Relaxed structures from a DFT study of the coincidence interface of NiAl(110) with N-terminated wurtzite AlN(000-1)

They can include metastable forms and reference structures, such as a clean host or a free molecule. Learned potentials proposed many of the starting structures, and made any amorphous part.

A slab (Al82N44Ni38), relaxed in r2SCAN with the first 22 atoms held:
164
Lattice="0 8.0993 0 -11.4542 0 0 0 0 28.3865" pbc="T T F"
N -4.859 0.245 21.797
N -7.983 0.982 21.797
N -11.107 1.718 21.797
N -2.777 2.454 21.797
N -5.901 3.191 21.797
N -9.024 3.927 21.797
N -0.694 4.663 21.797
N -3.818 5.4 21.797
N -6.942 6.136 21.797
N -10.066 6.872 21.797
N -1.735 7.608 21.797
Al 0 0 22.387
Al -3.124 0.736 22.387
Al -6.248 1.473 22.387
Al -9.372 2.209 22.387
Al -1.041 2.945 22.387
Al -4.165 3.682 22.387
Al -7.289 4.418 22.387
Al -10.413 5.154 22.387
Al -2.083 5.89 22.387
Al -5.206 6.627 22.387
Al -8.33 7.363 22.387
Al -10.501 2.391 4.437
Al -7.605 2.389 4.431
Al -4.732 2.389 4.422
Al -1.904 2.39 4.425
Al -10.491 6.439 4.441
Al -7.593 6.44 4.436
Al -4.744 6.44 4.433
Al -1.918 6.441 4.426
Ni -9.039 0.363 4.608
Ni -6.153 0.367 4.619
Ni -3.33 0.366 4.624
Ni -0.493 0.362 4.609
Ni -9.05 4.415 4.611
Ni -6.15 4.412 4.61
Ni -3.317 4.415 4.628
Ni -0.501 4.418 4.622
Al -10.494 0.365 6.502
Al -7.591 0.361 6.519
Al -1.915 0.367 6.549
Ni -9.042 2.389 6.523
Ni -6.134 2.388 6.519
Al -10.505 4.415 6.513
Al -7.603 4.415 6.507
Ni -9.034 6.438 6.536
Ni -0.513 6.449 6.523
Al -4.744 0.361 6.564
Ni -3.328 2.389 6.571
Ni -0.514 2.388 6.555
Al -4.731 4.415 6.554
Al -1.911 4.416 6.575
Ni -6.143 6.428 6.577
Ni -3.333 6.44 6.59
Ni -9.041 0.37 8.504
Ni -0.476 0.36 8.542
Al -10.502 2.388 8.484
Al -7.569 2.399 8.484
Ni -9.059 4.42 8.505
Ni -6.17 4.408 8.518
Al -10.509 6.433 8.478
Al -7.594 6.446 8.546
Ni -6.164 0.367 8.587
Ni -3.326 0.376 8.607
Al -4.745 2.399 8.622
Al -1.885 2.392 8.625
Ni -3.344 4.41 8.642
Ni -0.47 4.418 8.584
Al -1.92 6.435 8.604
Al -4.768 6.451 8.655
Ni -9.034 2.419 10.359
Ni -9.098 6.421 10.429
Al -10.42 0.264 10.528
Al -7.691 4.425 10.546
Ni -0.415 6.427 10.527
Al -4.741 0.403 10.629
Al -1.841 0.363 10.607
Al -7.679 0.478 10.576
Ni -0.244 2.308 10.636
Ni -6.252 2.467 10.592
Al -10.464 4.389 10.617
Al -1.831 4.397 10.631
Al -4.894 4.488 10.624
Ni -3.279 2.427 10.698
Ni -3.331 6.437 10.738
Ni -6.399 6.562 10.749
Al -9.901 2.052 12.439
Ni -3.441 4.432 12.447
Ni -0.282 0.227 12.495
Ni -6.213 0.599 12.467
Ni -6.529 4.61 12.534
Ni -10.528 5.801 12.493
Al -8.123 6.702 12.544
Ni -3.206 0.502 12.557
Al -1.532 2.418 12.573
Al -4.781 2.491 12.643
Al -1.795 6.331 12.572
Al -4.93 6.549 12.623
N -9.411 2.17 14.253
N -4.168 3.56 14.339
N -10.402 5.125 14.346
N -6.19 1.417 14.355
N -1.102 2.882 14.384
N -7.244 4.37 14.395
N -2.034 5.856 14.422
N -8.278 7.268 14.363
N -3.116 0.672 14.545
N -5.142 6.545 14.519
N -11.45 8.061 14.475
Al -7.972 0.974 14.801
Al -9.014 3.946 14.803
Al -11.143 1.708 14.933
Al -0.666 4.644 14.877
Al -3.78 5.338 14.94
Al -10.07 6.87 14.9
Al -4.85 0.225 14.973
Al -2.803 2.417 15.024
Al -5.945 3.182 14.962
Al -6.901 6.092 14.977
Al -1.725 7.623 15
N -7.993 0.995 16.77
N -9.022 3.925 16.782
N -0.684 4.656 16.828
N -10.055 6.88 16.841
N -4.872 0.247 16.899
N -11.107 1.738 16.85
N -2.782 2.463 16.913
N -5.898 3.188 16.866
N -3.799 5.371 16.862
N -6.939 6.14 16.88
N -1.733 7.605 16.913
Al -3.119 0.688 17.418
Al -6.256 1.425 17.391
Al -9.355 2.181 17.364
Al -1.022 2.916 17.411
Al -4.161 3.636 17.438
Al -7.295 4.375 17.381
Al -10.389 5.112 17.355
Al -2.053 5.834 17.402
Al -5.183 6.574 17.396
Al -8.319 7.34 17.374
Al -11.429 8.064 17.388
N -3.109 0.673 19.338
N -6.245 1.412 19.317
N -9.35 2.151 19.299
N -1.02 2.885 19.329
N -4.157 3.618 19.344
N -7.281 4.356 19.311
N -10.391 5.092 19.299
N -2.06 5.819 19.326
N -5.185 6.557 19.323
N -8.312 7.312 19.307
N -11.429 8.041 19.318
Al -6.938 6.118 19.848
Al -10.056 6.851 19.849
Al -4.86 0.224 19.855
Al -7.984 0.965 19.864
Al -11.095 1.698 19.857
Al -2.77 2.433 19.865
Al -5.907 3.17 19.863
Al -9.022 3.908 19.856
Al -0.679 4.644 19.862
Al -3.809 5.379 19.868
Al -1.725 7.586 19.853

A slab (Al83N44Ni39), relaxed in r2SCAN with the first 22 atoms held:
166
Lattice="0 8.0993 0 -11.4542 0 0 0 0 28.3865" pbc="T T F"
N -4.859 0.245 21.797
N -7.983 0.982 21.797
N -11.107 1.718 21.797
N -2.777 2.454 21.797
N -5.901 3.191 21.797
N -9.024 3.927 21.797
N -0.694 4.663 21.797
N -3.818 5.4 21.797
N -6.942 6.136 21.797
N -10.066 6.872 21.797
N -1.735 7.608 21.797
Al 0 0 22.387
Al -3.124 0.736 22.387
Al -6.248 1.473 22.387
Al -9.372 2.209 22.387
Al -1.041 2.945 22.387
Al -4.165 3.682 22.387
Al -7.289 4.418 22.387
Al -10.413 5.154 22.387
Al -2.083 5.89 22.387
Al -5.206 6.627 22.387
Al -8.33 7.363 22.387
Al -10.118 3 4.339
Al -7.238 3.003 4.337
Al -4.378 3.001 4.327
Al -1.533 3.003 4.326
Al -10.108 7.067 4.317
Al -7.224 7.062 4.31
Al -4.39 7.064 4.294
Al -1.548 7.064 4.3
Ni -8.668 0.986 4.53
Ni -5.806 0.991 4.526
Ni -2.962 0.985 4.528
Ni -0.107 0.981 4.53
Ni -8.658 5.031 4.486
Ni -5.792 5.027 4.497
Ni -2.982 5.031 4.483
Ni -0.11 5.035 4.476
Al -10.116 0.991 6.437
Al -7.236 0.986 6.449
Al -10.113 5.032 6.374
Al -7.212 5.025 6.409
Al -4.379 5.026 6.437
Al -1.563 5.034 6.385
Ni -8.641 7.05 6.393
Ni -5.777 7.058 6.437
Ni -2.994 7.064 6.422
Ni -0.13 7.062 6.375
Al -4.381 0.985 6.456
Al -1.536 0.991 6.454
Ni -8.671 3.015 6.46
Ni -5.785 2.994 6.461
Ni -2.959 3.005 6.473
Ni -0.12 3.021 6.469
Ni -0.145 5.08 8.322
Al -10.12 7.06 8.339
Ni -8.659 5.022 8.368
Al -7.199 7.057 8.403
Al -1.601 7.064 8.404
Ni -8.677 0.987 8.477
Ni -5.79 0.995 8.49
Ni -2.982 0.989 8.502
Ni -0.102 0.979 8.485
Al -10.127 2.995 8.461
Al -7.231 3.009 8.468
Al -4.355 3.003 8.529
Al -1.509 2.991 8.515
Ni -5.762 4.99 8.47
Ni -2.962 5.028 8.472
Al -4.4 7.051 8.529
Al -10.165 5.042 10.271
Ni -8.643 6.995 10.27
Ni -0.186 7.016 10.256
Al -1.42 4.938 10.433
Al -7.198 5.075 10.422
Al -10.078 0.829 10.506
Al -1.559 0.929 10.515
Al -7.29 1.061 10.486
Ni -8.68 3.031 10.491
Al -4.4 0.978 10.57
Ni -11.429 2.858 10.623
Ni -5.802 3.035 10.566
Ni -2.879 2.979 10.636
Al -4.392 5.023 10.558
Ni -2.978 7.001 10.611
Ni -5.941 7.161 10.589
Ni -8.83 4.984 12.122
Ni -10.19 6.948 12.087
Ni -2.736 4.959 12.347
Ni -0.134 0.731 12.41
Ni -11.225 4.795 12.392
Al -7.782 7.349 12.431
Ni -2.985 0.822 12.526
Ni -5.959 1.201 12.473
Al -9.876 2.597 12.522
Al -7.138 3.41 12.523
Al -1.337 6.789 12.491
Al -4.613 6.969 12.52
Al -1.331 2.857 12.62
Al -4.274 3.021 12.579
N -9.391 2.181 14.348
N -7.231 4.263 14.329
N -2.051 5.901 14.297
N -5.128 6.571 14.333
N -8.227 7.291 14.311
N -4.17 3.586 14.436
N -10.418 5.085 14.356
N -0.011 8.06 14.385
N -3.116 0.687 14.536
N -6.229 1.397 14.48
N -1.097 2.909 14.529
Al -10.051 6.859 14.806
Al -7.982 0.974 14.883
Al -11.14 1.705 14.93
Al -9.026 3.933 14.903
Al -0.702 4.682 14.909
Al -3.785 5.371 14.886
Al -6.871 6.054 14.859
Al -4.857 0.236 14.963
Al -2.806 2.419 15.041
Al -5.883 3.126 15.022
Al -1.747 7.644 14.997
N -8 0.985 16.822
N -9.019 3.936 16.828
N -0.7 4.686 16.849
N -3.804 5.394 16.826
N -6.924 6.114 16.791
N -10.047 6.877 16.779
N -4.867 0.23 16.89
N -11.105 1.725 16.856
N -2.792 2.46 16.937
N -5.903 3.19 16.91
N -1.726 7.605 16.895
Al -8.312 7.315 17.349
Al -3.12 0.687 17.421
Al -6.251 1.415 17.4
Al -9.362 2.174 17.385
Al -1.025 2.918 17.392
Al -4.156 3.652 17.433
Al -7.285 4.38 17.403
Al -10.4 5.13 17.362
Al -2.069 5.847 17.415
Al -5.19 6.569 17.391
Al -11.417 8.055 17.381
N -3.108 0.668 19.338
N -6.239 1.407 19.323
N -9.352 2.152 19.311
N -1.018 2.886 19.321
N -4.154 3.627 19.342
N -7.28 4.362 19.319
N -10.394 5.098 19.299
N -2.07 5.825 19.33
N -5.194 6.555 19.314
N -8.309 7.298 19.289
N -11.425 8.034 19.311
Al -4.858 0.221 19.859
Al -7.982 0.958 19.857
Al -11.098 1.697 19.856
Al -2.768 2.435 19.858
Al -5.903 3.17 19.861
Al -9.025 3.911 19.859
Al -0.683 4.644 19.859
Al -3.814 5.382 19.877
Al -6.939 6.117 19.864
Al -10.053 6.851 19.856
Al -1.722 7.587 19.86

A slab (Al83N44Ni39), relaxed in r2SCAN with the first 22 atoms held:
166
Lattice="0 8.0993 0 -11.4542 0 0 0 0 28.3865" pbc="T T F"
N -4.859 0.245 21.797
N -7.983 0.982 21.797
N -11.107 1.718 21.797
N -2.777 2.454 21.797
N -5.901 3.191 21.797
N -9.024 3.927 21.797
N -0.694 4.663 21.797
N -3.818 5.4 21.797
N -6.942 6.136 21.797
N -10.066 6.872 21.797
N -1.735 7.608 21.797
Al 0 0 22.387
Al -3.124 0.736 22.387
Al -6.248 1.473 22.387
Al -9.372 2.209 22.387
Al -1.041 2.945 22.387
Al -4.165 3.682 22.387
Al -7.289 4.418 22.387
Al -10.413 5.154 22.387
Al -2.083 5.89 22.387
Al -5.206 6.627 22.387
Al -8.33 7.363 22.387
Al -10.217 3.471 4.346
Al -7.343 3.472 4.335
Al -4.504 3.471 4.333
Al -1.652 3.471 4.336
Al -10.217 7.536 4.324
Al -7.334 7.534 4.307
Al -4.511 7.535 4.313
Al -1.654 7.536 4.316
Ni -8.771 1.457 4.534
Ni -5.923 1.455 4.541
Ni -3.081 1.451 4.543
Ni -0.216 1.456 4.538
Ni -8.755 5.503 4.487
Ni -5.921 5.5 4.496
Ni -3.104 5.502 4.486
Ni -0.209 5.503 4.481
Al -10.223 1.459 6.44
Al -10.202 5.496 6.379
Al -7.32 5.498 6.423
Al -4.517 5.502 6.43
Al -1.673 5.503 6.376
Ni -8.742 7.519 6.396
Ni -3.108 7.533 6.43
Ni -0.224 7.521 6.397
Al -7.35 1.454 6.467
Al -4.503 1.456 6.472
Al -1.645 1.46 6.462
Ni -8.753 3.474 6.462
Ni -5.912 3.465 6.482
Ni -3.099 3.481 6.468
Ni -0.221 3.49 6.452
Ni -5.915 7.537 6.463
Ni -0.239 5.51 8.315
Al -10.2 7.535 8.339
Al -10.219 3.469 8.441
Ni -8.726 5.475 8.389
Ni -3.109 5.53 8.416
Al -1.678 7.541 8.41
Ni -8.791 1.458 8.484
Ni -5.923 1.458 8.52
Ni -3.099 1.451 8.501
Ni -0.191 1.459 8.502
Al -7.327 3.48 8.514
Al -4.487 3.477 8.543
Al -1.653 3.466 8.467
Ni -5.891 5.504 8.508
Al -7.347 7.534 8.47
Al -4.514 7.531 8.529
Al -10.248 5.527 10.23
Al -1.617 5.492 10.33
Ni -0.188 7.499 10.264
Ni -8.863 7.54 10.38
Al -1.642 1.418 10.489
Al -7.41 1.511 10.523
Ni -0.196 3.472 10.503
Ni -8.806 3.56 10.508
Al -7.308 5.552 10.498
Al -4.515 1.415 10.569
Al -10.256 1.457 10.569
Ni -2.997 3.446 10.621
Ni -5.875 3.477 10.646
Al -4.448 5.46 10.57
Ni -3.047 7.478 10.566
Ni -6.011 7.573 10.604
Ni -0.115 5.553 12.145
Ni -8.998 5.673 12.133
Ni -10.326 7.796 12.32
Ni -2.639 5.61 12.438
Al -1.221 7.699 12.414
Ni -3.133 1.093 12.506
Ni -6.045 1.45 12.521
Ni -8.827 1.826 12.472
Al -1.501 3.272 12.501
Al -10.225 3.685 12.511
Al -7.327 3.758 12.546
Al -7.752 7.709 12.506
Al -4.343 3.373 12.583
Al -4.679 7.214 12.563
N -0.071 8.01 14.209
N -1.062 2.92 14.342
N -10.373 4.982 14.29
N -9.381 2.149 14.423
N -7.242 4.316 14.401
N -2.092 5.838 14.425
N -5.151 6.641 14.358
N -8.219 7.288 14.367
N -3.106 0.702 14.515
N -6.219 1.42 14.546
N -4.194 3.638 14.464
Al -10.045 6.809 14.731
Al -11.144 1.667 14.826
Al -7.971 0.978 14.931
Al -0.699 4.67 14.901
Al -3.826 5.404 14.918
Al -6.873 6.093 14.897
Al -4.85 0.28 15.018
Al -2.793 2.448 14.964
Al -5.898 3.15 15.028
Al -8.984 3.885 14.986
Al -1.778 7.584 14.996
N -10.066 6.864 16.729
N -11.126 1.705 16.786
N -0.686 4.665 16.83
N -6.923 6.124 16.83
N -4.854 0.245 16.926
N -7.999 0.979 16.864
N -2.773 2.476 16.883
N -5.905 3.198 16.927
N -9.02 3.932 16.874
N -3.827 5.408 16.861
N -1.723 7.604 16.884
Al -8.326 7.308 17.345
Al -3.103 0.706 17.414
Al -6.251 1.425 17.414
Al -9.382 2.157 17.375
Al -1.018 2.904 17.385
Al -4.152 3.653 17.422
Al -7.276 4.385 17.427
Al -10.403 5.13 17.371
Al -2.073 5.838 17.393
Al -5.194 6.583 17.422
Al -11.421 8.048 17.366
N -3.098 0.675 19.332
N -6.24 1.408 19.336
N -9.367 2.148 19.306
N -1.014 2.883 19.312
N -4.146 3.621 19.338
N -7.28 4.361 19.336
N -10.399 5.103 19.3
N -2.064 5.823 19.318
N -5.194 6.56 19.337
N -8.322 7.294 19.29
N -11.424 8.034 19.298
Al -7.988 0.957 19.849
Al -4.853 0.227 19.86
Al -11.101 1.694 19.861
Al -2.764 2.436 19.863
Al -5.898 3.17 19.863
Al -9.028 3.907 19.855
Al -0.685 4.643 19.859
Al -3.812 5.38 19.87
Al -6.944 6.12 19.867
Al -10.057 6.852 19.862
Al -1.721 7.585 19.854

A periodic cell (Al98N44Ni54), relaxed in r2SCAN with the first 38 atoms held:
196
Lattice="0 8.0993 0 -11.4542 0 0 0.1889 -0.3385 24.4539" pbc="T T T"
Ni -6.597 8.049 1.074
Ni -9.502 3.937 1.153
Ni -3.758 8.055 1.189
Al -8.057 1.951 1.333
Al -5.173 1.978 1.309
Al -2.333 1.968 1.348
Ni -6.667 3.988 1.299
Ni -0.919 3.974 1.28
Ni -9.434 8.006 1.331
Al -10.942 1.941 1.362
Ni -3.819 4.003 1.351
Al -10.909 6.014 1.415
Al -8.055 6.006 1.37
Al -5.213 5.997 1.383
Al -2.33 6.007 1.429
Ni -0.866 8.038 1.365
N -7.737 2.589 22.646
N -10.871 3.323 22.625
N -3.589 7.029 22.637
N -6.723 7.764 22.622
N -9.821 0.411 22.699
N -1.492 1.144 22.728
N -4.626 1.876 22.7
N -2.55 4.085 22.667
N -5.661 4.83 22.693
N -8.753 5.549 22.69
N -0.423 6.28 22.674
Al -6.376 1.395 23.237
Al -10.5 5.043 23.24
Al -2.197 5.853 23.168
Al -5.343 6.617 23.239
Al -3.248 0.661 23.294
Al -9.485 2.189 23.27
Al -1.157 2.929 23.319
Al -7.391 4.315 23.334
Al -8.442 7.317 23.338
Al -0.101 -0.074 23.369
Al -4.289 3.639 23.361
Ni -6.618 1.974 3.349
Al -10.912 3.97 3.304
Al -8.073 3.971 3.308
Al -5.209 3.985 3.343
Al -2.335 3.985 3.336
Al -8.02 8.029 3.307
Al -5.207 8.042 3.265
Al -2.36 8.038 3.319
Ni -9.476 1.926 3.355
Ni -0.913 1.949 3.381
Ni -3.781 1.978 3.379
Ni -9.461 6.001 3.402
Ni -6.63 5.992 3.41
Ni -3.792 6.017 3.381
Ni -0.892 6.009 3.383
Al -10.908 8.026 3.35
Ni -6.606 -0.068 5.34
Ni -3.774 -0.062 5.348
Ni -9.497 3.979 5.336
Ni -9.484 -0.071 5.373
Ni -0.916 -0.07 5.37
Al -10.932 1.955 5.363
Al -8.051 1.954 5.361
Al -5.187 1.956 5.367
Al -2.341 1.956 5.374
Ni -6.616 3.983 5.376
Ni -3.762 3.981 5.39
Ni -0.91 3.976 5.357
Al -10.93 6.003 5.388
Al -8.052 6.005 5.4
Al -5.183 6.009 5.397
Al -2.341 6.007 5.387
Ni -9.521 1.958 7.345
Ni -6.585 1.96 7.348
Al -10.934 -0.069 7.393
Al -8.041 -0.073 7.37
Al -5.179 -0.074 7.413
Al -2.347 -0.071 7.416
Ni -3.743 1.953 7.396
Ni -0.935 1.952 7.385
Al -10.95 3.984 7.39
Al -8.066 3.983 7.359
Al -5.171 3.98 7.413
Al -2.331 3.982 7.43
Ni -9.517 6.014 7.399
Ni -6.59 5.989 7.403
Ni -3.745 5.997 7.43
Ni -0.931 6.018 7.411
Al -8.054 1.954 9.272
Ni -9.471 -0.081 9.404
Ni -6.634 -0.081 9.432
Ni -0.905 -0.057 9.424
Al -10.952 1.948 9.375
Al -5.178 1.957 9.407
Ni -9.496 3.977 9.376
Ni -6.632 3.982 9.391
Al -10.951 5.996 9.418
Al -8.047 6.002 9.356
Ni -3.736 -0.062 9.492
Al -2.337 1.955 9.504
Ni -3.757 3.98 9.486
Ni -0.936 3.966 9.481
Al -5.181 6.016 9.458
Al -2.321 6.002 9.513
Ni -9.425 1.935 11.221
Ni -6.735 1.989 11.262
Ni -9.441 5.975 11.316
Al -10.817 -0.109 11.419
Al -10.86 3.931 11.407
Al -8.12 3.968 11.434
Al -5.314 4.025 11.442
Ni -6.718 6.032 11.412
Al -2.232 -0.075 11.483
Al -8.053 -0.02 11.518
Al -5.256 -0.027 11.457
Al -2.375 3.955 11.527
Ni -0.767 1.892 11.56
Ni -3.895 1.982 11.559
Ni -0.762 5.933 11.628
Ni -3.802 6.05 11.59
Ni -3.671 0.01 13.307
Al -10.36 1.958 13.349
Ni -0.809 3.799 13.332
Ni -0.617 -0.069 13.374
Al -5.802 2.003 13.38
Ni -4.038 3.879 13.391
Ni -6.881 4.431 13.367
Al -10.559 5.813 13.43
Al -5.322 6.221 13.443
Ni -8.191 6.633 13.378
Al -2.283 5.959 13.49
Al -2.374 2.002 13.591
N -6.296 1.474 15.137
N -9.588 2.148 15.087
N -3.192 0.771 15.197
N -1.234 2.898 15.191
N -10.557 5.175 15.228
N -8.429 7.312 15.203
N -0.126 -0.041 15.289
N -4.258 3.664 15.346
N -7.393 4.362 15.252
N -5.312 6.591 15.295
N -2.203 5.887 15.368
Al -9.817 0.374 15.75
Al -7.78 2.611 15.668
Al -6.702 7.807 15.724
Al -10.903 3.389 15.752
Al -5.665 4.807 15.843
Al -8.752 5.56 15.78
Al -3.574 7.097 15.83
Al -1.442 1.127 15.887
Al -4.588 1.918 15.859
Al -2.549 4.125 15.861
Al -0.466 6.339 15.885
N -7.758 2.59 17.621
N -9.821 0.396 17.669
N -4.612 1.872 17.735
N -10.872 3.35 17.661
N -5.659 4.818 17.737
N -8.78 5.544 17.69
N -3.575 7.058 17.734
N -6.701 7.781 17.66
N -1.489 1.145 17.75
N -2.524 4.09 17.757
N -0.443 6.296 17.766
Al -9.486 2.149 18.246
Al -8.443 7.311 18.25
Al -0.094 -0.041 18.313
Al -3.238 0.702 18.333
Al -6.378 1.427 18.261
Al -1.151 2.907 18.31
Al -4.282 3.64 18.306
Al -7.411 4.348 18.255
Al -10.512 5.1 18.288
Al -2.199 5.854 18.311
Al -5.337 6.589 18.269
N -0.113 -0.016 20.209
N -3.24 0.727 20.221
N -6.37 1.451 20.167
N -9.49 2.174 20.154
N -1.16 2.918 20.197
N -4.292 3.658 20.201
N -7.41 4.38 20.17
N -10.517 5.12 20.189
N -2.2 5.871 20.212
N -5.338 6.604 20.174
N -8.46 7.333 20.162
Al -7.75 2.629 20.746
Al -10.865 3.358 20.745
Al -3.594 7.06 20.746
Al -6.72 7.789 20.73
Al -9.821 0.425 20.785
Al -1.489 1.167 20.815
Al -4.63 1.907 20.785
Al -2.547 4.101 20.771
Al -5.671 4.844 20.774
Al -8.768 5.577 20.772
Al -0.437 6.317 20.766

A periodic cell (Al98N44Ni54), relaxed in r2SCAN with the first 38 atoms held:
196
Lattice="0 8.0993 0 -11.4542 0 0 0.1889 -0.3385 24.4539" pbc="T T T"
Ni -6.597 8.049 1.074
Ni -9.502 3.937 1.153
Ni -3.758 8.055 1.189
Al -8.057 1.951 1.333
Al -5.173 1.978 1.309
Al -2.333 1.968 1.348
Ni -6.667 3.988 1.299
Ni -0.919 3.974 1.28
Ni -9.434 8.006 1.331
Al -10.942 1.941 1.362
Ni -3.819 4.003 1.351
Al -10.909 6.014 1.415
Al -8.055 6.006 1.37
Al -5.213 5.997 1.383
Al -2.33 6.007 1.429
Ni -0.866 8.038 1.365
N -7.737 2.589 22.646
N -10.871 3.323 22.625
N -3.589 7.029 22.637
N -6.723 7.764 22.622
N -9.821 0.411 22.699
N -1.492 1.144 22.728
N -4.626 1.876 22.7
N -2.55 4.085 22.667
N -5.661 4.83 22.693
N -8.753 5.549 22.69
N -0.423 6.28 22.674
Al -6.376 1.395 23.237
Al -10.5 5.043 23.24
Al -2.197 5.853 23.168
Al -5.343 6.617 23.239
Al -3.248 0.661 23.294
Al -9.485 2.189 23.27
Al -1.157 2.929 23.319
Al -7.391 4.315 23.334
Al -8.442 7.317 23.338
Al -0.101 -0.074 23.369
Al -4.289 3.639 23.361
Al -10.933 3.965 3.306
Al -8.099 3.966 3.307
Al -5.239 3.98 3.347
Al -2.361 3.979 3.337
Al -8.048 8.025 3.309
Al -5.236 8.037 3.266
Al -2.385 8.033 3.319
Ni -9.499 1.922 3.354
Ni -0.935 1.941 3.38
Ni -6.647 1.971 3.353
Ni -3.812 1.972 3.379
Ni -9.484 5.998 3.404
Ni -6.66 5.987 3.412
Ni -3.819 6.009 3.383
Ni -0.911 6.004 3.383
Al -10.93 8.022 3.353
Ni -9.537 3.969 5.343
Ni -0.952 3.963 5.348
Ni -6.659 8.02 5.338
Al -10.97 1.945 5.368
Al -8.105 1.944 5.365
Al -5.244 1.944 5.37
Al -2.391 1.945 5.371
Ni -6.678 3.974 5.394
Ni -3.814 3.97 5.391
Al -10.971 5.992 5.395
Al -8.104 5.994 5.405
Al -5.241 5.997 5.401
Al -2.383 5.995 5.387
Ni -9.532 8.017 5.379
Ni -3.825 8.02 5.35
Ni -0.962 8.019 5.371
Al -11.005 -0.082 7.398
Al -8.111 -0.087 7.377
Al -5.257 -0.091 7.411
Al -2.423 -0.087 7.419
Ni -9.573 1.937 7.371
Ni -6.68 1.945 7.355
Ni -0.995 1.935 7.372
Ni -3.829 1.954 7.387
Al -11.01 3.968 7.381
Al -8.145 3.963 7.4
Al -5.262 3.966 7.417
Al -2.391 3.971 7.415
Ni -9.572 5.998 7.422
Ni -6.692 5.962 7.412
Ni -3.823 5.981 7.413
Ni -0.981 6.015 7.414
Ni -9.593 -0.081 9.369
Ni -6.708 -0.109 9.392
Ni -0.981 -0.096 9.446
Al -8.13 1.904 9.366
Al -5.297 1.938 9.402
Al -2.455 1.908 9.43
Al -11.076 1.958 9.394
Ni -9.595 3.948 9.386
Ni -6.749 3.975 9.433
Ni -0.999 3.955 9.443
Al -8.151 6.032 9.445
Al -5.28 5.984 9.448
Ni -3.873 -0.096 9.506
Ni -3.85 3.957 9.451
Al -11.012 5.941 9.453
Al -2.409 5.975 9.464
Ni -9.621 1.927 11.255
Al -10.858 -0.121 11.426
Ni -8.158 0.042 11.419
Ni -1.092 1.769 11.448
Ni -6.777 2.07 11.39
Al -2.409 3.88 11.43
Al -8.339 4.005 11.429
Al -5.354 3.994 11.433
Al -5.432 -0.074 11.454
Ni -3.986 1.874 11.517
Ni -11.026 3.846 11.466
Ni -3.846 5.921 11.531
Ni -9.575 6.001 11.457
Ni -6.776 6.02 11.495
Ni -0.886 5.963 11.529
Al -2.425 7.883 11.493
Al -8.354 1.904 13.183
Al -10.933 1.984 13.227
Ni -6.946 4.12 13.329
Al -10.822 5.249 13.331
Al -8.202 6.811 13.256
Ni -0.721 -0.133 13.353
Al -5.655 2.049 13.428
Ni -1.216 3.454 13.408
Ni -3.951 3.792 13.383
Al -2.273 5.733 13.439
Al -5.27 5.998 13.394
Al -2.733 1.533 13.5
N -9.393 2.11 14.934
N -8.326 7.283 15.095
N -0.058 0.001 15.236
N -3.121 0.802 15.24
N -6.196 1.454 15.184
N -10.46 5.177 15.194
N -5.227 6.586 15.193
N -7.317 4.392 15.287
N -2.159 5.926 15.312
N -1.071 2.964 15.356
N -4.196 3.681 15.383
Al -9.745 0.371 15.688
Al -6.589 7.788 15.726
Al -7.624 2.648 15.751
Al -10.779 3.412 15.76
Al -2.465 4.139 15.846
Al -8.691 5.554 15.788
Al -0.399 6.366 15.818
Al -3.512 7.132 15.799
Al -1.373 1.192 15.872
Al -4.489 1.939 15.905
Al -5.583 4.83 15.856
N -9.746 0.406 17.612
N -6.643 7.779 17.643
N -1.419 1.149 17.749
N -7.684 2.6 17.654
N -10.759 3.351 17.665
N -5.603 4.84 17.744
N -8.723 5.569 17.68
N -0.383 6.303 17.716
N -3.527 7.073 17.709
N -4.551 1.885 17.767
N -2.467 4.111 17.757
Al -0.035 -0.037 18.287
Al -3.168 0.71 18.332
Al -6.308 1.425 18.277
Al -9.417 2.146 18.261
Al -1.083 2.919 18.28
Al -4.22 3.66 18.313
Al -7.353 4.372 18.269
Al -10.458 5.114 18.282
Al -2.143 5.871 18.294
Al -5.273 6.6 18.283
Al -8.387 7.324 18.253
N -0.072 -0.016 20.19
N -3.202 0.73 20.219
N -6.337 1.451 20.172
N -9.454 2.17 20.157
N -1.123 2.925 20.18
N -4.26 3.667 20.205
N -7.38 4.389 20.173
N -10.486 5.127 20.18
N -2.165 5.883 20.2
N -5.305 6.613 20.177
N -8.428 7.34 20.155
Al -10.837 3.363 20.743
Al -6.691 7.793 20.74
Al -9.793 0.426 20.793
Al -1.454 1.174 20.807
Al -4.595 1.913 20.787
Al -7.719 2.633 20.751
Al -2.512 4.108 20.766
Al -5.64 4.85 20.781
Al -8.743 5.583 20.778
Al -0.408 6.324 20.767
Al -3.56 7.067 20.75
